Relaxed structures from a DFT study of H2 adsorbed on Al/Ir-terminated IrAl(110)

They can include metastable forms and reference structures, such as a clean host or a free molecule. Learned potentials proposed many of the starting structures, and made any amorphous part.

A slab (Al32H2Ir32), relaxed in rev-vdW-DF2 with the first 32 atoms held:
66
Lattice="10.4141 0 0 -3.4714 9.8185 0 0 0 22.5" pbc="T T F"
Ir 0.868 1.227 6
Al 3.471 1.227 6
Ir 6.075 1.227 6
Al 8.678 1.227 6
Al 0 3.682 6
Ir 2.603 3.682 6
Al 5.207 3.682 6
Ir 7.81 3.682 6
Ir -0.868 6.136 6
Al 1.736 6.136 6
Ir 4.339 6.136 6
Al 6.943 6.136 6
Al -1.736 8.591 6
Ir 0.868 8.591 6
Al 3.471 8.591 6
Ir 6.075 8.591 6
Al 0 0 8.126
Ir 2.603 0 8.126
Al 5.207 0 8.126
Ir 7.81 0 8.126
Ir -0.868 2.455 8.126
Al 1.736 2.455 8.126
Ir 4.339 2.455 8.126
Al 6.943 2.455 8.126
Al -1.736 4.909 8.126
Ir 0.868 4.909 8.126
Al 3.471 4.909 8.126
Ir 6.075 4.909 8.126
Ir -2.603 7.364 8.126
Al 0 7.364 8.126
Ir 2.603 7.364 8.126
Al 5.207 7.364 8.126
Ir 0.868 1.228 10.197
Ir 6.075 1.227 10.198
Ir 2.604 3.682 10.197
Ir 7.811 3.682 10.198
Ir -0.868 6.136 10.197
Ir 4.339 6.136 10.197
Ir 0.868 8.591 10.197
Ir 6.075 8.591 10.197
Al 3.471 1.227 10.276
Al 8.678 1.227 10.277
Al 0 3.682 10.277
Al 5.207 3.682 10.277
Al 1.736 6.136 10.277
Al 6.943 6.136 10.276
Al -1.736 8.591 10.277
Al 3.471 8.591 10.277
Ir 2.604 0 12.278
Ir 7.81 0 12.279
Ir -0.868 2.455 12.279
Ir 4.339 2.454 12.279
Ir 0.868 4.909 12.278
Ir 6.075 4.91 12.279
Ir -2.603 7.363 12.278
Ir 2.603 7.364 12.278
Al 0 0 12.522
Al 5.207 -0.001 12.525
Al 1.736 2.455 12.523
Al 6.943 2.455 12.523
Al -1.735 4.91 12.525
Al 3.471 4.909 12.523
Al 0 7.364 12.524
Al 5.207 7.364 12.523
H -0.402 7.67 16.057
H 0.2 7.233 16.16

A slab (Al32H2Ir32), relaxed in rev-vdW-DF2 with the first 32 atoms held:
66
Lattice="10.4141 0 0 -3.4714 9.8185 0 0 0 22.5" pbc="T T F"
Ir 0.868 1.227 6
Al 3.471 1.227 6
Ir 6.075 1.227 6
Al 8.678 1.227 6
Al 0 3.682 6
Ir 2.603 3.682 6
Al 5.207 3.682 6
Ir 7.81 3.682 6
Ir -0.868 6.136 6
Al 1.736 6.136 6
Ir 4.339 6.136 6
Al 6.943 6.136 6
Al -1.736 8.591 6
Ir 0.868 8.591 6
Al 3.471 8.591 6
Ir 6.075 8.591 6
Al 0 0 8.126
Ir 2.603 0 8.126
Al 5.207 0 8.126
Ir 7.81 0 8.126
Ir -0.868 2.455 8.126
Al 1.736 2.455 8.126
Ir 4.339 2.455 8.126
Al 6.943 2.455 8.126
Al -1.736 4.909 8.126
Ir 0.868 4.909 8.126
Al 3.471 4.909 8.126
Ir 6.075 4.909 8.126
Ir -2.603 7.364 8.126
Al 0 7.364 8.126
Ir 2.603 7.364 8.126
Al 5.207 7.364 8.126
Ir 0.868 1.227 10.198
Ir 6.075 1.227 10.198
Ir 2.604 3.682 10.198
Ir 7.811 3.682 10.198
Ir -0.868 6.136 10.198
Ir 4.339 6.137 10.198
Ir 0.868 8.591 10.198
Ir 6.075 8.591 10.198
Al 3.471 1.227 10.277
Al 8.678 1.227 10.277
Al 0 3.682 10.277
Al 5.207 3.682 10.277
Al 1.736 6.137 10.277
Al 6.943 6.137 10.277
Al -1.736 8.591 10.277
Al 3.471 8.591 10.277
Ir 2.603 0 12.279
Ir 7.81 0 12.279
Ir -0.868 2.455 12.279
Ir 4.339 2.455 12.279
Ir 0.868 4.909 12.279
Ir 6.075 4.91 12.279
Ir -2.604 7.364 12.278
Ir 2.603 7.364 12.279
Al 0 0 12.524
Al 5.207 -0.001 12.523
Al 1.735 2.454 12.523
Al 6.943 2.455 12.523
Al -1.736 4.909 12.524
Al 3.472 4.91 12.523
Al 0 7.364 12.524
Al 5.207 7.364 12.524
H 4.365 2.438 15.747
H 4.376 2.435 16.499

A slab (Al32H2Ir32), relaxed in rev-vdW-DF2 with the first 32 atoms held:
66
Lattice="10.4141 0 0 -3.4714 9.8185 0 0 0 22.5" pbc="T T F"
Ir 0.868 1.227 6
Al 3.471 1.227 6
Ir 6.075 1.227 6
Al 8.678 1.227 6
Al 0 3.682 6
Ir 2.603 3.682 6
Al 5.207 3.682 6
Ir 7.81 3.682 6
Ir -0.868 6.136 6
Al 1.736 6.136 6
Ir 4.339 6.136 6
Al 6.943 6.136 6
Al -1.736 8.591 6
Ir 0.868 8.591 6
Al 3.471 8.591 6
Ir 6.075 8.591 6
Al 0 0 8.126
Ir 2.603 0 8.126
Al 5.207 0 8.126
Ir 7.81 0 8.126
Ir -0.868 2.455 8.126
Al 1.736 2.455 8.126
Ir 4.339 2.455 8.126
Al 6.943 2.455 8.126
Al -1.736 4.909 8.126
Ir 0.868 4.909 8.126
Al 3.471 4.909 8.126
Ir 6.075 4.909 8.126
Ir -2.603 7.364 8.126
Al 0 7.364 8.126
Ir 2.603 7.364 8.126
Al 5.207 7.364 8.126
Ir 0.868 1.227 10.197
Ir 6.075 1.227 10.197
Ir 2.603 3.682 10.197
Ir 7.81 3.682 10.197
Ir -0.868 6.137 10.197
Ir 4.339 6.136 10.198
Ir 0.868 8.591 10.197
Ir 6.075 8.591 10.198
Al 3.471 1.227 10.277
Al 8.678 1.227 10.277
Al 0 3.682 10.277
Al 5.207 3.682 10.277
Al 1.736 6.136 10.277
Al 6.943 6.137 10.277
Al -1.736 8.591 10.277
Al 3.471 8.591 10.277
Ir 2.603 0 12.278
Ir 7.811 0 12.279
Ir -0.868 2.454 12.278
Ir 4.339 2.455 12.278
Ir 0.868 4.909 12.278
Ir 6.074 4.909 12.279
Ir -2.603 7.364 12.279
Ir 2.603 7.363 12.279
Al 0.001 0.001 12.526
Al 5.207 0 12.523
Al 1.736 2.455 12.524
Al 6.943 2.455 12.523
Al -1.736 4.909 12.522
Al 3.471 4.909 12.525
Al 0 7.364 12.523
Al 5.207 7.364 12.523
H 2.05 2.435 16.142
H 1.451 2.881 16.063

A slab (Al32H2Ir32), relaxed in rev-vdW-DF2 with the first 32 atoms held:
66
Lattice="10.4141 0 0 -3.4714 9.8185 0 0 0 22.5" pbc="T T F"
Ir 0.868 1.227 6
Al 3.471 1.227 6
Ir 6.075 1.227 6
Al 8.678 1.227 6
Al 0 3.682 6
Ir 2.603 3.682 6
Al 5.207 3.682 6
Ir 7.81 3.682 6
Ir -0.868 6.136 6
Al 1.736 6.136 6
Ir 4.339 6.136 6
Al 6.943 6.136 6
Al -1.736 8.591 6
Ir 0.868 8.591 6
Al 3.471 8.591 6
Ir 6.075 8.591 6
Al 0 0 8.126
Ir 2.603 0 8.126
Al 5.207 0 8.126
Ir 7.81 0 8.126
Ir -0.868 2.455 8.126
Al 1.736 2.455 8.126
Ir 4.339 2.455 8.126
Al 6.943 2.455 8.126
Al -1.736 4.909 8.126
Ir 0.868 4.909 8.126
Al 3.471 4.909 8.126
Ir 6.075 4.909 8.126
Ir -2.603 7.364 8.126
Al 0 7.364 8.126
Ir 2.603 7.364 8.126
Al 5.207 7.364 8.126
Ir 0.868 1.227 10.197
Ir 6.075 1.227 10.198
Ir 2.603 3.682 10.198
Ir 7.81 3.682 10.197
Ir -0.868 6.136 10.198
Ir 4.339 6.136 10.197
Ir 0.868 8.591 10.197
Ir 6.075 8.591 10.198
Al 3.471 1.227 10.277
Al 8.678 1.227 10.276
Al 0 3.682 10.277
Al 5.207 3.682 10.277
Al 1.736 6.137 10.277
Al 6.943 6.136 10.277
Al -1.736 8.591 10.277
Al 3.471 8.591 10.276
Ir 2.603 0 12.279
Ir 7.811 0 12.278
Ir -0.868 2.454 12.278
Ir 4.339 2.455 12.279
Ir 0.868 4.909 12.279
Ir 6.075 4.909 12.279
Ir -2.603 7.364 12.279
Ir 2.604 7.364 12.278
Al 0 0 12.524
Al 5.207 0 12.524
Al 1.736 2.454 12.523
Al 6.943 2.455 12.524
Al -1.736 4.909 12.523
Al 3.472 4.91 12.522
Al 0 7.364 12.522
Al 5.207 7.364 12.524
H 0.822 5.051 15.705
H 0.785 5.086 16.456

A slab (Al32H2Ir32), relaxed in rev-vdW-DF2 with the first 32 atoms held:
66
Lattice="10.4141 0 0 -3.4714 9.8185 0 0 0 22.5" pbc="T T F"
Ir 0.868 1.227 6
Al 3.471 1.227 6
Ir 6.075 1.227 6
Al 8.678 1.227 6
Al 0 3.682 6
Ir 2.603 3.682 6
Al 5.207 3.682 6
Ir 7.81 3.682 6
Ir -0.868 6.136 6
Al 1.736 6.136 6
Ir 4.339 6.136 6
Al 6.943 6.136 6
Al -1.736 8.591 6
Ir 0.868 8.591 6
Al 3.471 8.591 6
Ir 6.075 8.591 6
Al 0 0 8.126
Ir 2.603 0 8.126
Al 5.207 0 8.126
Ir 7.81 0 8.126
Ir -0.868 2.455 8.126
Al 1.736 2.455 8.126
Ir 4.339 2.455 8.126
Al 6.943 2.455 8.126
Al -1.736 4.909 8.126
Ir 0.868 4.909 8.126
Al 3.471 4.909 8.126
Ir 6.075 4.909 8.126
Ir -2.603 7.364 8.126
Al 0 7.364 8.126
Ir 2.603 7.364 8.126
Al 5.207 7.364 8.126
Ir 0.868 1.227 10.198
Ir 6.075 1.227 10.197
Ir 2.603 3.682 10.197
Ir 7.81 3.682 10.197
Ir -0.868 6.136 10.198
Ir 4.339 6.137 10.197
Ir 0.868 8.591 10.198
Ir 6.075 8.591 10.197
Al 3.471 1.227 10.276
Al 8.678 1.227 10.277
Al 0 3.682 10.277
Al 5.207 3.682 10.277
Al 1.736 6.137 10.277
Al 6.943 6.136 10.277
Al -1.736 8.591 10.277
Al 3.471 8.591 10.277
Ir 2.604 0 12.279
Ir 7.81 0 12.278
Ir -0.868 2.454 12.279
Ir 4.339 2.454 12.278
Ir 0.867 4.909 12.279
Ir 6.075 4.909 12.278
Ir -2.604 7.363 12.279
Ir 2.604 7.364 12.279
Al 0 0 12.523
Al 5.207 0 12.525
Al 1.736 2.455 12.524
Al 6.943 2.454 12.523
Al -1.736 4.908 12.525
Al 3.471 4.909 12.522
Al 0 7.364 12.523
Al 5.207 7.364 12.524
H 5.96 2.428 15.966
H 6.541 2.11 16.32

A slab (Al32H2Ir32), relaxed in rev-vdW-DF2 with the first 32 atoms held:
66
Lattice="10.4141 0 0 -3.4714 9.8185 0 0 0 22.5" pbc="T T F"
Ir 0.868 1.227 6
Al 3.471 1.227 6
Ir 6.075 1.227 6
Al 8.678 1.227 6
Al 0 3.682 6
Ir 2.603 3.682 6
Al 5.207 3.682 6
Ir 7.81 3.682 6
Ir -0.868 6.136 6
Al 1.736 6.136 6
Ir 4.339 6.136 6
Al 6.943 6.136 6
Al -1.736 8.591 6
Ir 0.868 8.591 6
Al 3.471 8.591 6
Ir 6.075 8.591 6
Al 0 0 8.126
Ir 2.603 0 8.126
Al 5.207 0 8.126
Ir 7.81 0 8.126
Ir -0.868 2.455 8.126
Al 1.736 2.455 8.126
Ir 4.339 2.455 8.126
Al 6.943 2.455 8.126
Al -1.736 4.909 8.126
Ir 0.868 4.909 8.126
Al 3.471 4.909 8.126
Ir 6.075 4.909 8.126
Ir -2.603 7.364 8.126
Al 0 7.364 8.126
Ir 2.603 7.364 8.126
Al 5.207 7.364 8.126
Ir 0.868 1.227 10.198
Ir 6.075 1.227 10.198
Ir 2.604 3.682 10.198
Ir 7.811 3.682 10.198
Ir -0.868 6.136 10.198
Ir 4.339 6.137 10.198
Ir 0.868 8.591 10.198
Ir 6.075 8.591 10.198
Al 3.471 1.227 10.277
Al 8.678 1.227 10.277
Al 0 3.682 10.277
Al 5.207 3.682 10.277
Al 1.736 6.137 10.277
Al 6.943 6.137 10.277
Al -1.736 8.591 10.277
Al 3.471 8.591 10.277
Ir 2.603 0 12.279
Ir 7.81 0 12.279
Ir -0.868 2.455 12.279
Ir 4.339 2.455 12.279
Ir 0.868 4.909 12.279
Ir 6.075 4.91 12.279
Ir -2.604 7.364 12.278
Ir 2.603 7.364 12.279
Al 0 0 12.524
Al 5.207 -0.001 12.523
Al 1.735 2.454 12.523
Al 6.943 2.455 12.523
Al -1.736 4.909 12.524
Al 3.472 4.91 12.523
Al 0 7.364 12.524
Al 5.207 7.364 12.524
H 4.475 2.377 15.937
H 4.576 2.315 16.679
